Relaxed surfaces of TaC6Zr5 (P-3m1)

Miller indices refer to the conventional cell with roughly a = 3.3 Å, c = 16.2 Å. A slab's termination, or an adsorbate's site, needn't be the most stable one. Unless it was free, the lattice is the bulk crystal's, which may come from another functional.

A (01-14) slab (24 C, 4 Ta and 20 Zr atoms), relaxed in RPBE:
48
Lattice="3.3133 0 0 0 19.9085 0 0 0 22.1613" pbc="T T F"
C 0 3.304 7.487
C 0 6.671 7.512
C 0 19.842 7.513
Zr 1.657 1.615 7.575
Zr 1.657 4.989 7.583
Zr 1.657 8.353 7.621
C 0 10.04 7.551
C 0 13.434 7.618
Zr 1.657 11.707 7.666
C 0 16.495 7.66
Zr 1.657 18.178 7.674
Ta 1.657 14.963 7.849
C 1.657 1.622 9.831
Zr 0 3.313 9.857
C 1.657 4.975 9.853
Zr 0 6.649 9.9
C 1.657 8.327 9.89
Zr 0 9.984 9.941
C 1.657 11.674 9.925
C 1.657 15.018 9.923
C 1.657 18.169 9.922
Zr 0 19.873 9.89
Zr 0 13.299 10.01
Ta 0 16.626 9.994
Zr 1.657 1.647 12.151
C 0 3.272 12.236
Zr 1.657 4.962 12.221
C 0 16.685 12.239
Ta 1.657 18.228 12.167
C 0 19.837 12.238
C 0 6.619 12.271
Zr 1.657 8.297 12.262
C 0 9.971 12.308
Zr 1.657 11.633 12.304
C 0 13.324 12.33
Zr 1.657 14.981 12.272
Ta 0 19.891 14.312
C 1.657 1.511 14.543
Zr 0 3.239 14.495
Zr 0 6.593 14.54
Zr 0 16.676 14.487
C 1.657 18.359 14.501
C 1.657 4.906 14.611
C 1.657 8.275 14.65
Zr 0 9.957 14.578
Zr 0 13.331 14.586
C 1.657 15.012 14.649
C 1.657 11.641 14.674

A (01-14) slab with H added as an adsorbate (48 C, 1 H, 8 Ta and 40 Zr atoms), relaxed in RPBE with the first 48 atoms held:
97
Lattice="6.6265 0 0 0 19.9085 0 0 0 22.1613" pbc="T T F"
C 0 3.304 6.237
C 3.313 3.304 6.237
Zr 1.657 1.615 6.325
Zr 4.97 1.615 6.325
Zr 1.657 4.989 6.333
Zr 4.97 4.989 6.333
C 0 6.671 6.262
C 3.313 6.671 6.262
C 0 10.04 6.301
C 3.313 10.04 6.301
C 0 19.842 6.263
C 3.313 19.842 6.263
Zr 1.657 8.353 6.371
Zr 4.97 8.353 6.371
Zr 1.657 11.707 6.416
Zr 4.97 11.707 6.416
C 0 13.434 6.368
C 3.313 13.434 6.368
C 0 16.495 6.41
C 3.313 16.495 6.41
Zr 1.657 18.178 6.424
Zr 4.97 18.178 6.424
Ta 1.657 14.963 6.599
Ta 4.97 14.963 6.599
C 1.657 1.622 8.581
C 4.97 1.622 8.581
Zr 0 3.313 8.607
Zr 3.313 3.313 8.607
C 1.657 4.975 8.603
C 4.97 4.975 8.603
Zr 0 6.649 8.65
Zr 3.313 6.649 8.65
C 1.657 8.327 8.64
C 4.97 8.327 8.64
Zr 0 19.873 8.64
Zr 3.313 19.873 8.64
Zr 0 9.984 8.691
Zr 3.313 9.984 8.691
C 1.657 11.674 8.675
C 4.97 11.674 8.675
C 1.657 15.018 8.673
C 4.97 15.018 8.673
Ta 0 16.626 8.744
Ta 3.313 16.626 8.744
C 1.657 18.169 8.672
C 4.97 18.169 8.672
Zr 0 13.299 8.76
Zr 3.313 13.299 8.76
Zr 1.657 1.65 10.901
Zr 4.97 1.651 10.901
Ta 1.657 18.227 10.917
Ta 4.97 18.232 10.918
C 0 3.272 10.985
C 3.313 3.272 10.985
Zr 1.657 4.958 10.968
Zr 4.97 4.959 10.968
C 3.314 6.617 11.019
C 6.626 6.617 11.019
Zr 1.657 8.288 11.009
Zr 4.97 8.282 10.999
Zr 1.657 14.993 11.021
Zr 4.97 15.002 11.008
C 0.001 16.694 10.99
C 3.312 16.694 10.99
C 0 19.839 10.99
C 3.314 19.839 10.99
C 0.004 9.972 11.071
C 3.31 9.972 11.071
Zr 1.657 11.634 11.066
Zr 4.97 11.633 11.054
C 0.003 13.324 11.094
C 3.31 13.324 11.094
Ta 0 19.901 13.063
Ta 3.313 19.901 13.063
Zr 0.001 3.239 13.245
Zr 3.313 3.239 13.245
Zr 0.002 16.696 13.236
Zr 3.312 16.696 13.236
C 1.657 18.366 13.247
C 4.97 18.364 13.246
C 1.657 1.513 13.292
C 4.97 1.512 13.291
Zr 0.002 6.58 13.287
Zr 3.312 6.58 13.287
Zr 3.341 9.915 13.312
Zr 6.598 9.915 13.312
Zr 3.343 13.374 13.321
Zr 6.597 13.374 13.321
C 1.657 4.899 13.363
C 4.97 4.901 13.362
C 1.657 8.26 13.4
C 4.97 8.271 13.398
C 4.97 11.644 13.42
C 1.657 15.03 13.395
C 4.97 15.02 13.397
C 1.657 11.644 13.472
H 1.657 11.61 14.601
